Relaxed structures from a DFT study of interstitial Ta in Si (Fd-3m)

They can include metastable forms and reference structures, such as a clean host or a free molecule. Learned potentials proposed many of the starting structures, and made any amorphous part.

A periodic cell (Si256Ta, charge +2, net moment 3 μB), relaxed in HSE06:
257
Lattice="-10.8781 10.8781 10.8781 10.8781 -10.8781 10.8781 10.8781 10.8781 -10.8781" pbc="T T T"
Si 9.499 6.785 -6.78
Si 6.784 9.499 -6.78
Si 8.148 8.148 -5.429
Si 6.789 6.79 -4.07
Si 12.219 6.778 -4.058
Si 9.499 9.499 -4.065
Si 6.777 12.22 -4.058
Si 10.878 2.717 -2.719
Si 8.159 5.437 -2.717
Si 13.602 5.429 -2.71
Si 5.436 8.16 -2.717
Si 10.877 8.157 -2.706
Si 2.717 10.879 -2.719
Si 8.157 10.878 -2.706
Si 5.429 13.602 -2.71
Si 9.519 1.358 -1.36
Si 14.951 1.364 -1.364
Si 6.801 4.077 -1.357
Si 12.233 4.076 -1.356
Si 4.077 6.801 -1.357
Si 9.514 6.795 -1.353
Si 1.358 9.519 -1.36
Si 6.795 9.514 -1.354
Si 4.075 12.233 -1.356
Si 1.363 14.951 -1.364
Si 2.787 2.787 -0.068
Si 5.452 0 -0.001
Si 10.878 0 0
Si 16.304 0 -0.001
Si 8.162 2.72 0
Si 13.594 2.718 0.001
Si 5.448 5.449 -0.005
Si 10.878 5.438 0.003
Si -0.001 5.452 -0.001
Si 2.719 8.163 0
Si 8.16 8.16 0.003
Si 0 10.878 0
Si 5.438 10.879 0.003
Si 2.718 13.594 0.001
Si 0 16.304 -0.001
Si 1.438 1.439 1.281
Si 17.662 1.379 1.34
Si 1.378 17.663 1.341
Si 9.521 -1.36 1.36
Si 14.949 -1.359 1.361
Si 6.806 1.359 1.361
Si 12.235 1.36 1.36
Si 4.1 4.1 1.378
Si 9.519 4.079 1.361
Si 14.951 4.083 1.356
Si 1.358 6.807 1.361
Si 6.802 6.803 1.364
Si 12.236 6.799 1.36
Si -1.36 9.521 1.36
Si 4.079 9.519 1.361
Si 9.518 9.518 1.363
Si 1.359 12.235 1.36
Si 6.799 12.236 1.36
Si -1.359 14.95 1.361
Si 4.083 14.951 1.356
Si 5.452 -2.721 2.719
Si 10.878 -2.72 2.719
Si 16.303 -2.721 2.72
Ta 0 0 2.719
Si 2.783 0 2.719
Si 8.164 0 2.72
Si 13.591 0 2.719
Si 18.972 0 2.72
Si 5.452 2.721 2.72
Si 10.878 2.72 2.72
Si 16.304 2.721 2.719
Si -0.001 2.784 2.72
Si 8.161 5.44 2.719
Si 13.595 5.44 2.72
Si -2.721 5.452 2.719
Si 2.72 5.453 2.72
Si 0 8.165 2.72
Si 5.44 8.161 2.719
Si 10.878 8.158 2.72
Si -2.72 10.878 2.719
Si 2.719 10.878 2.719
Si 8.158 10.878 2.719
Si 0 13.592 2.72
Si 5.44 13.595 2.72
Si -2.721 16.304 2.72
Si 2.72 16.304 2.719
Si 0 18.973 2.719
Si 9.519 -4.079 4.078
Si 14.951 -4.083 4.083
Si 6.806 -1.359 4.078
Si 12.235 -1.36 4.079
Si 4.093 1.379 4.098
Si 9.521 1.36 4.079
Si 14.949 1.359 4.078
Si 1.379 4.094 4.098
Si 6.805 4.083 4.083
Si 12.237 4.079 4.078
Si -1.359 6.807 4.078
Si 4.083 6.805 4.083
Si 9.519 6.799 4.079
Si -4.079 9.519 4.078
Si 1.36 9.521 4.079
Si 6.799 9.52 4.079
Si -1.36 12.235 4.079
Si 4.079 12.237 4.078
Si 1.358 14.95 4.078
Si -4.084 14.951 4.083
Si 1.438 -1.439 4.158
Si -1.439 1.439 4.158
Si 10.878 -5.438 5.436
Si 8.162 -2.72 5.439
Si 13.594 -2.718 5.438
Si 5.452 0 5.44
Si 10.878 0 5.439
Si 16.304 0 5.44
Si 2.729 2.73 5.449
Si 8.161 2.718 5.438
Si 13.593 2.72 5.439
Si 5.441 5.441 5.438
Si 10.877 5.438 5.436
Si 0 5.452 5.44
Si -2.72 8.163 5.439
Si 2.718 8.162 5.438
Si 8.158 8.158 5.435
Si -5.438 10.879 5.436
Si 0 10.878 5.439
Si 5.438 10.878 5.436
Si -2.719 13.595 5.438
Si 2.719 13.594 5.439
Si -0.001 16.304 5.44
Si 2.787 -2.787 5.507
Si -0.001 0 5.503
Si -2.788 2.788 5.507
Si 6.801 -4.077 6.796
Si 12.233 -4.076 6.795
Si 9.519 -1.358 6.798
Si 14.951 -1.364 6.803
Si 4.1 -1.341 6.82
Si 1.379 1.379 6.813
Si 6.805 1.364 6.803
Si 12.237 1.358 6.798
Si -1.342 4.1 6.82
Si 4.088 4.089 6.808
Si 9.522 4.076 6.795
Si 14.955 4.077 6.796
Si -4.077 6.801 6.796
Si 1.363 6.805 6.803
Si 6.801 6.801 6.797
Si 12.242 6.795 6.792
Si -1.359 9.519 6.798
Si 4.075 9.523 6.795
Si 9.519 9.519 6.791
Si -4.076 12.233 6.795
Si 1.358 12.237 6.799
Si 6.795 12.242 6.793
Si -1.364 14.951 6.803
Si 4.076 14.955 6.796
Si 13.602 -5.429 8.149
Si 8.154 5.429 8.149
Si 5.429 8.154 8.149
Si 10.878 8.157 8.145
Si 8.157 10.878 8.145
Si -5.43 13.602 8.149
Si 8.159 -5.437 8.156
Si 5.449 -2.724 8.168
Si 10.878 -2.717 8.158
Si 2.72 0 8.172
Si 8.161 0 8.159
Si 0 2.721 8.172
Si 5.441 2.718 8.161
Si 10.877 2.717 8.158
Si -2.724 5.449 8.168
Si 2.718 5.441 8.161
Si 13.596 5.437 8.156
Si -5.437 8.16 8.156
Si -0.001 8.161 8.16
Si -2.717 10.879 8.158
Si 2.717 10.878 8.158
Si 5.436 13.597 8.156
Si 9.499 -9.499 9.504
Si 6.789 -6.79 9.509
Si 12.219 -6.778 9.497
Si 4.076 -4.077 9.521
Si 9.514 -4.073 9.514
Si 1.358 -1.359 9.526
Si 6.802 -1.355 9.522
Si -1.359 1.359 9.526
Si 4.083 1.364 9.525
Si 9.519 1.359 9.519
Si -4.077 4.077 9.521
Si 1.363 4.083 9.525
Si 6.801 4.077 9.521
Si -6.79 6.79 9.509
Si -1.356 6.803 9.522
Si 4.077 6.801 9.521
Si 9.536 6.778 9.497
Si -9.5 9.499 9.504
Si -4.073 9.514 9.514
Si 1.359 9.52 9.519
Si 6.778 9.537 9.497
Si -6.778 12.219 9.497
Si 8.091 8.091 10.81
Si 8.148 -8.148 10.868
Si 5.436 -5.437 10.879
Si 2.719 -2.72 10.882
Si 8.16 -2.716 10.879
Si 0 0 10.884
Si 5.44 0 10.881
Si -2.72 2.72 10.882
Si 2.718 2.718 10.881
Si 8.158 2.716 10.878
Si -5.437 5.437 10.879
Si -0.001 5.44 10.881
Si 5.429 5.429 10.873
Si -8.149 8.148 10.868
Si -2.717 8.16 10.88
Si 2.715 8.158 10.878
Si 9.499 -6.785 12.219
Si 6.794 -4.073 12.234
Si 4.079 -1.358 12.238
Si 1.359 1.36 12.241
Si 6.799 1.359 12.239
Si -1.359 4.079 12.238
Si 4.075 4.076 12.242
Si -4.073 6.795 12.234
Si 1.359 6.799 12.239
Si 9.439 9.44 12.159
Si -6.785 9.499 12.219
Si 6.777 6.778 12.256
Si 5.438 -2.717 13.598
Si 2.719 0 13.598
Si 0 2.72 13.598
Si 5.438 2.717 13.597
Si -2.717 5.438 13.598
Si 2.717 5.438 13.597
Si 6.777 -6.778 14.939
Si -6.778 6.778 14.939
Si 4.075 -4.076 14.953
Si 1.359 -1.36 14.955
Si -1.36 1.36 14.955
Si 4.079 1.358 14.957
Si -4.076 4.076 14.953
Si 1.358 4.079 14.957
Si 5.429 -5.429 16.322
Si 2.718 -2.718 16.314
Si 0 0 16.311
Si -2.719 2.718 16.314
Si 2.719 2.72 16.313
Si -5.43 5.429 16.322
Si 5.436 5.437 16.316
Si 4.083 -1.364 17.671
Si 1.358 1.359 17.669
Si -1.364 4.083 17.671
Si 4.076 4.077 17.675
Si 2.72 0 19.023
Si -0.001 2.721 19.023
Si 0 0 21.692

A periodic cell (Si256Ta, charge +1), relaxed in r2SCAN:
257
Lattice="-10.8885 10.8885 10.8885 10.8885 -10.8885 10.8885 10.8885 10.8885 -10.8885" pbc="T T T"
Si 8.28 10.878 -8.178
Si 6.897 9.435 -6.839
Si 6.806 14.959 -6.798
Si 10.885 5.447 -5.443
Si 8.19 8.142 -5.388
Si 4.079 4.075 -4.076
Si 9.524 4.083 -4.085
Si 14.967 4.09 -4.092
Si 6.784 6.791 -4.066
Si 12.249 6.808 -4.085
Si 9.541 9.548 -4.066
Si 6.806 12.257 -4.096
Si 4.1 15.005 -4.051
Si 5.444 2.718 -2.719
Si 10.886 2.723 -2.724
Si 2.721 5.442 -2.72
Si 8.167 5.439 -2.717
Si 13.609 5.446 -2.724
Si 5.438 8.174 -2.718
Si 10.893 8.166 -2.717
Si 2.724 10.885 -2.717
Si 8.158 10.895 -2.719
Si 5.447 13.608 -2.717
Si 2.717 16.352 -2.703
Si 4.083 1.359 -1.36
Si 9.526 1.367 -1.358
Si 1.36 4.081 -1.358
Si 6.801 4.082 -1.358
Si 12.246 4.087 -1.366
Si 17.673 4.101 -1.376
Si 4.076 6.808 -1.36
Si 9.525 6.807 -1.361
Si 14.965 6.806 -1.358
Si 1.358 9.525 -1.36
Si 6.803 9.53 -1.359
Si 4.085 12.248 -1.36
Si 1.364 14.968 -1.357
Si 5.444 -0.001 0
Si 10.884 0.006 0.007
Si 2.723 2.721 0
Si 8.163 2.724 0.002
Si 13.608 2.725 -0.009
Si 0.004 5.45 -0.001
Si 5.442 5.447 -0.002
Si 10.887 5.445 -0.002
Si 16.326 5.448 0.007
Si 2.719 8.168 0.003
Si 8.165 8.167 0
Si -0.001 10.887 0.002
Si 5.444 10.888 0.003
Si 2.725 13.608 0.002
Si 0.004 16.328 0.002
Si 17.785 1.33 1.269
Si -1.33 20.384 1.329
Si 4.085 -1.356 1.366
Si 9.525 -1.359 1.363
Si 1.364 1.359 1.361
Si 6.803 1.361 1.36
Si 12.262 1.368 1.36
Si -1.348 4.1 1.381
Si 4.082 4.085 1.36
Si 9.525 4.086 1.358
Si 14.965 4.071 1.36
Si 1.361 6.808 1.365
Si 6.803 6.806 1.359
Si 12.246 6.807 1.358
Si -1.362 9.526 1.362
Si 4.083 9.527 1.362
Si 9.526 9.529 1.359
Si 1.364 12.245 1.361
Si 6.805 12.249 1.362
Si -1.353 14.961 1.36
Si 4.088 14.968 1.361
Si 1.371 17.685 1.36
Si 5.444 -2.722 2.721
Si 10.884 -2.714 2.728
Si 2.725 0.004 2.726
Si 8.162 0 2.722
Ta 16.313 0.019 2.741
Si 0.013 2.727 2.725
Si 5.443 2.721 2.719
Si 10.882 2.719 2.719
Si 2.725 5.448 2.721
Si 8.164 5.445 2.72
Si 13.613 5.45 2.719
Si -0.004 8.165 2.724
Si 5.445 8.167 2.721
Si 10.887 8.168 2.72
Si -2.723 10.888 2.721
Si 2.722 10.886 2.723
Si 8.165 10.888 2.721
Si 0.004 13.604 2.721
Si 5.446 13.61 2.723
Si -2.714 16.319 2.719
Si 2.728 16.328 2.721
Si 0.013 19.046 2.719
Si 13.61 0.053 2.776
Si 16.279 2.723 2.776
Si 4.083 -4.082 4.081
Si 9.526 -4.08 4.089
Si 1.364 -1.361 4.081
Si 6.803 -1.362 4.082
Si 12.262 -1.363 4.09
Si -1.338 1.378 4.1
Si 4.084 1.365 4.087
Si 9.525 1.359 4.081
Si 1.369 4.09 4.086
Si 6.805 4.08 4.078
Si 12.215 4.117 4.066
Si -1.365 6.806 4.089
Si 4.085 6.807 4.082
Si 9.515 6.817 4.078
Si -4.083 9.529 4.082
Si 1.359 9.526 4.083
Si 6.8 9.532 4.081
Si -1.363 12.249 4.081
Si 9.525 12.247 4.082
Si 4.078 12.254 4.082
Si 1.357 14.976 4.079
Si -1.362 17.694 4.073
Si 14.836 1.496 4.219
Si 5.444 -5.441 5.44
Si 10.886 -5.446 5.445
Si 2.723 -2.722 5.443
Si 8.163 -2.72 5.446
Si 13.607 -2.731 5.447
Si 0.013 0.004 5.449
Si 5.443 -0.003 5.443
Si 10.882 -0.003 5.441
Si 16.279 0.054 5.444
Si -2.713 2.725 5.447
Si 2.724 2.727 5.449
Si 8.164 2.719 5.441
Si 0.001 5.446 5.445
Si 5.444 5.44 5.437
Si -5.442 5.45 5.441
Si 10.868 5.464 5.449
Si -2.725 8.169 5.446
Si 2.722 8.167 5.443
Si 8.158 8.174 5.443
Si -5.442 10.889 5.443
Si -0.004 10.888 5.44
Si 5.44 10.893 5.441
Si -2.723 13.609 5.443
Si 2.716 13.616 5.441
Si -5.448 16.318 5.449
Si 13.502 2.83 5.551
Si 9.524 -6.807 6.805
Si 6.801 -4.08 6.804
Si 12.246 -4.088 6.809
Si 4.082 -1.362 6.806
Si 9.525 -1.363 6.808
Si 14.964 -1.363 6.793
Si 12.216 1.344 6.838
Si 1.369 1.365 6.812
Si 6.805 1.356 6.802
Si -1.356 4.087 6.809
Si 4.087 4.087 6.809
Si 9.523 4.08 6.801
Si -4.081 6.807 6.808
Si 1.362 6.808 6.805
Si 6.806 6.797 6.794
Si 12.253 6.809 6.801
Si -6.801 9.528 6.802
Si -1.365 9.531 6.804
Si 4.084 9.528 6.801
Si 9.535 9.526 6.794
Si -4.083 12.25 6.807
Si 6.804 12.248 6.801
Si 1.354 12.253 6.797
Si 10.885 -8.165 8.169
Si 8.167 -5.438 8.161
Si 5.442 -2.724 8.169
Si 10.887 -2.724 8.167
Si 2.725 0 8.169
Si 8.164 -0.001 8.167
Si 0.001 2.723 8.168
Si 5.444 2.716 8.161
Si 10.868 2.727 8.186
Si -2.721 5.445 8.167
Si 2.72 5.447 8.169
Si 8.164 5.439 8.161
Si -5.443 8.168 8.167
Si -0.006 8.166 8.161
Si 5.447 8.158 8.152
Si 10.893 8.169 8.161
Si -8.161 10.888 8.161
Si -2.721 10.891 8.169
Si 2.717 10.892 8.152
Si 8.175 10.885 8.152
Si 5.44 13.615 8.152
Si 9.525 -4.083 9.529
Si 1.361 -1.357 9.53
Si 6.803 -1.362 9.528
Si -1.365 1.367 9.528
Si 4.085 1.36 9.529
Si 9.515 1.356 9.539
Si -4.081 4.086 9.529
Si 1.362 4.083 9.53
Si 6.806 4.072 9.518
Si -6.801 6.817 9.539
Si -1.362 6.807 9.529
Si 4.093 6.806 9.528
Si 9.541 6.791 9.513
Si -9.517 9.526 9.519
Si -4.082 9.529 9.528
Si 1.343 9.548 9.513
Si 6.837 9.496 9.495
Si 9.526 12.239 9.527
Si 4.066 12.267 9.504
Si 5.454 10.877 10.773
Si 8.19 -8.11 10.863
Si 2.719 -2.719 10.89
Si 8.165 -2.722 10.889
Si -0.004 0.002 10.886
Si 5.445 0 10.889
Si -2.725 2.724 10.891
Si 2.722 2.721 10.889
Si 8.159 2.721 10.895
Si -5.443 5.445 10.89
Si -0.006 5.439 10.888
Si 5.447 5.43 10.879
Si 2.665 8.142 10.863
Si 8.185 8.147 10.869
Si -8.166 8.173 10.895
Si -2.723 8.167 10.889
Si -10.875 10.885 10.879
Si 4.083 -1.36 12.248
Si 1.359 1.361 12.248
Si 4.084 4.08 12.25
Si 6.837 6.773 12.217
Si 4.115 9.434 12.157
Si 6.803 -4.081 12.252
Si 6.8 1.359 12.254
Si -1.364 4.082 12.253
Si -4.082 6.806 12.251
Si 1.343 6.791 12.27
Si 8.158 -5.441 13.617
Si 5.444 -2.719 13.61
Si 2.722 0.001 13.608
Si -0.004 2.719 13.61
Si 5.44 2.719 13.614
Si -2.721 5.448 13.612
Si 2.717 5.43 13.614
Si 5.454 8.051 13.598
Si 4.085 -4.081 14.969
Si 1.364 -1.361 14.966
Si 4.078 1.36 14.976
Si -4.083 4.085 14.971
Si 1.354 4.075 14.975
Si 6.805 4.079 14.97
Si 4.066 6.782 14.989
Si 2.725 -2.72 16.329
Si 0.004 0 16.326
Si -2.723 2.722 16.331
Si 2.716 2.719 16.338
Si 1.357 1.357 17.697

A periodic cell (Si256Ta, charge +1), relaxed in HSE06:
257
Lattice="-10.8781 10.8781 10.8781 10.8781 -10.8781 10.8781 10.8781 10.8781 -10.8781" pbc="T T T"
Si 8.276 10.866 -8.171
Si 6.894 9.423 -6.833
Si 6.799 14.944 -6.792
Si 10.875 5.441 -5.438
Si 8.185 8.131 -5.38
Si 4.075 4.07 -4.072
Si 9.516 4.079 -4.081
Si 14.954 4.086 -4.088
Si 6.778 6.784 -4.061
Si 12.237 6.801 -4.081
Si 9.533 9.539 -4.061
Si 6.799 12.244 -4.092
Si 4.095 14.992 -4.044
Si 5.44 2.715 -2.716
Si 10.876 2.72 -2.721
Si 2.718 5.437 -2.718
Si 8.159 5.433 -2.713
Si 13.597 5.44 -2.721
Si 5.433 8.166 -2.716
Si 10.883 8.157 -2.713
Si 2.723 10.875 -2.715
Si 8.15 10.884 -2.716
Si 5.441 13.594 -2.715
Si 2.715 16.338 -2.699
Si 4.08 1.357 -1.358
Si 9.517 1.365 -1.356
Si 1.359 4.077 -1.357
Si 6.795 4.078 -1.357
Si 12.235 4.082 -1.364
Si 17.656 4.097 -1.375
Si 4.073 6.802 -1.359
Si 9.517 6.8 -1.359
Si 14.951 6.799 -1.356
Si 1.357 9.516 -1.359
Si 6.797 9.52 -1.358
Si 4.081 12.236 -1.358
Si 1.362 14.954 -1.356
Si 5.439 -0.001 0
Si 10.875 0.006 0.008
Si 2.721 2.719 0
Si 8.156 2.721 0.003
Si 13.595 2.721 -0.007
Si 0.005 5.445 -0.001
Si 5.437 5.442 -0.002
Si 10.878 5.439 -0.001
Si 16.311 5.442 0.008
Si 2.717 8.161 0.003
Si 8.158 8.159 0
Si -0.001 10.877 0.002
Si 5.439 10.878 0.003
Si 10.874 10.88 -0.002
Si 2.722 13.595 0.002
Si 0.005 16.312 0.003
Si 17.772 1.325 1.265
Si -1.327 20.363 1.327
Si 4.081 -1.355 1.365
Si 9.516 -1.358 1.362
Si 1.363 1.358 1.36
Si 6.797 1.359 1.359
Si 12.25 1.366 1.359
Si -1.345 4.097 1.381
Si 4.079 4.08 1.359
Si 9.517 4.081 1.358
Si 14.951 4.066 1.359
Si 1.36 6.802 1.363
Si 6.797 6.799 1.359
Si 12.235 6.8 1.358
Si -1.361 9.517 1.361
Si 4.079 9.517 1.361
Si 9.518 9.519 1.358
Si 1.363 12.233 1.36
Si 6.799 12.237 1.361
Si -1.351 14.946 1.359
Si 4.084 14.954 1.36
Si 1.37 17.668 1.359
Si 5.439 -2.72 2.719
Si 10.875 -2.712 2.726
Si 2.723 0.004 2.724
Si 8.155 0 2.719
Ta 16.3 0.016 2.736
Si 0.014 2.724 2.723
Si 5.438 2.718 2.717
Si 10.873 2.716 2.717
Si 2.723 5.442 2.719
Si 8.157 5.44 2.718
Si 13.601 5.444 2.717
Si -0.004 8.156 2.721
Si 5.44 8.159 2.719
Si 10.877 8.16 2.718
Si -2.72 10.877 2.719
Si 2.72 10.875 2.72
Si 8.158 10.877 2.719
Si 0.005 13.591 2.719
Si 5.441 13.596 2.72
Si -2.711 16.303 2.717
Si 2.726 16.312 2.719
Si 0.014 19.027 2.717
Si 13.6 0.055 2.775
Si 16.261 2.717 2.776
Si 4.08 -4.078 4.077
Si 9.518 -4.076 4.085
Si 1.363 -1.36 4.078
Si 6.797 -1.361 4.079
Si 12.251 -1.361 4.086
Si -1.336 1.377 4.097
Si 4.08 1.363 4.083
Si 9.516 1.358 4.078
Si 1.368 4.086 4.083
Si 6.799 4.076 4.074
Si 12.202 4.114 4.063
Si -1.364 6.799 4.085
Si 4.081 6.8 4.078
Si 9.505 6.811 4.075
Si -4.079 9.519 4.079
Si 1.358 9.517 4.079
Si 6.793 9.523 4.077
Si -1.362 12.237 4.077
Si 4.075 12.242 4.078
Si 9.517 12.235 4.078
Si -4.08 14.953 4.078
Si 1.356 14.961 4.075
Si -1.361 17.677 4.069
Si 14.817 1.5 4.22
Si 5.44 -5.436 5.435
Si 10.876 -5.441 5.44
Si 2.721 -2.72 5.439
Si 8.156 -2.717 5.441
Si 13.595 -2.727 5.441
Si 0.014 0.003 5.444
Si 5.438 -0.003 5.438
Si 10.873 -0.003 5.436
Si 16.261 0.056 5.437
Si -2.713 2.721 5.441
Si 2.722 2.724 5.444
Si 8.156 2.716 5.436
Si -5.437 5.444 5.436
Si 0.001 5.44 5.44
Si 5.439 5.434 5.432
Si 10.857 5.46 5.444
Si -2.723 8.161 5.441
Si 2.72 8.158 5.437
Si 8.15 8.166 5.438
Si -5.437 10.879 5.438
Si -0.004 10.877 5.435
Si 5.435 10.882 5.436
Si -2.72 13.596 5.439
Si 2.714 13.602 5.436
Si -5.443 16.302 5.444
Si 13.485 2.832 5.552
Si 9.516 -6.801 6.799
Si 6.795 -4.077 6.798
Si 12.235 -4.084 6.802
Si 4.079 -1.361 6.8
Si 9.517 -1.362 6.801
Si 14.951 -1.361 6.786
Si 12.203 1.343 6.834
Si 1.368 1.363 6.806
Si 6.799 1.354 6.796
Si -1.356 4.082 6.802
Si 4.083 4.082 6.802
Si 9.514 4.076 6.796
Si -4.078 6.8 6.801
Si 1.361 6.801 6.799
Si 6.799 6.79 6.788
Si 12.241 6.803 6.796
Si -6.794 9.518 6.796
Si -1.363 9.521 6.798
Si 4.08 9.518 6.795
Si 9.527 9.517 6.788
Si -4.078 12.237 6.8
Si 1.352 12.241 6.79
Si 6.798 12.236 6.795
Si 5.441 8.149 8.144
Si 2.715 10.881 8.144
Si 8.167 10.875 8.144
Si 5.435 13.602 8.144
Si 10.875 -8.158 8.161
Si 8.159 -5.433 8.153
Si 5.437 -2.722 8.162
Si 10.877 -2.721 8.159
Si 2.723 -0.001 8.162
Si 8.157 -0.002 8.16
Si 0.001 2.72 8.16
Si 5.439 2.712 8.154
Si 10.857 2.724 8.179
Si -2.719 5.439 8.159
Si 2.718 5.441 8.161
Si 8.156 5.434 8.154
Si -5.438 8.16 8.16
Si -0.007 8.157 8.153
Si 10.883 8.161 8.154
Si -8.152 10.878 8.154
Si -2.718 10.88 8.162
Si 9.517 -4.079 9.52
Si 1.36 -1.357 9.522
Si 6.797 -1.361 9.519
Si -1.364 1.365 9.519
Si 4.081 1.358 9.52
Si 9.505 1.355 9.531
Si -4.078 4.081 9.52
Si 1.361 4.079 9.521
Si 6.799 4.068 9.51
Si -6.795 6.811 9.531
Si -1.361 6.8 9.52
Si 4.089 6.799 9.519
Si 9.532 6.784 9.504
Si -9.508 9.518 9.51
Si -4.078 9.519 9.519
Si 1.341 9.539 9.504
Si 6.832 9.485 9.485
Si 9.517 12.228 9.519
Si 4.061 12.255 9.495
Si 5.451 10.865 10.76
Si 8.185 -8.1 10.852
Si 2.717 -2.717 10.881
Si 8.158 -2.72 10.879
Si 5.44 -0.001 10.879
Si -2.723 2.721 10.881
Si 2.72 2.717 10.878
Si 8.15 2.718 10.886
Si -5.438 5.44 10.88
Si -0.007 5.433 10.877
Si 5.441 5.424 10.869
Si 2.66 8.131 10.851
Si 8.177 8.139 10.859
Si -8.158 8.166 10.886
Si -2.72 8.159 10.879
Si -10.864 10.875 10.869
Si 4.113 9.422 12.142
Si 6.797 -4.077 12.24
Si 4.079 -1.359 12.237
Si 1.358 1.359 12.237
Si 6.793 1.357 12.243
Si -1.363 4.078 12.241
Si 4.08 4.075 12.238
Si -4.078 6.799 12.239
Si 6.832 6.765 12.205
Si 1.341 6.784 12.259
Si 8.15 -5.436 13.604
Si 5.439 -2.717 13.598
Si 2.72 0 13.595
Si -0.004 2.715 13.597
Si 5.435 2.716 13.602
Si -2.718 5.442 13.6
Si 2.715 5.424 13.601
Si 5.451 8.04 13.585
Si 4.081 -4.078 14.956
Si 1.363 -1.36 14.953
Si 4.075 1.358 14.962
Si -4.078 4.08 14.957
Si 1.353 4.07 14.961
Si 4.061 6.775 14.975
Si 2.722 -2.718 16.315
Si 0.005 -0.001 16.311
Si -2.72 2.719 16.316
Si 2.714 2.716 16.322
Si 1.356 1.355 17.681
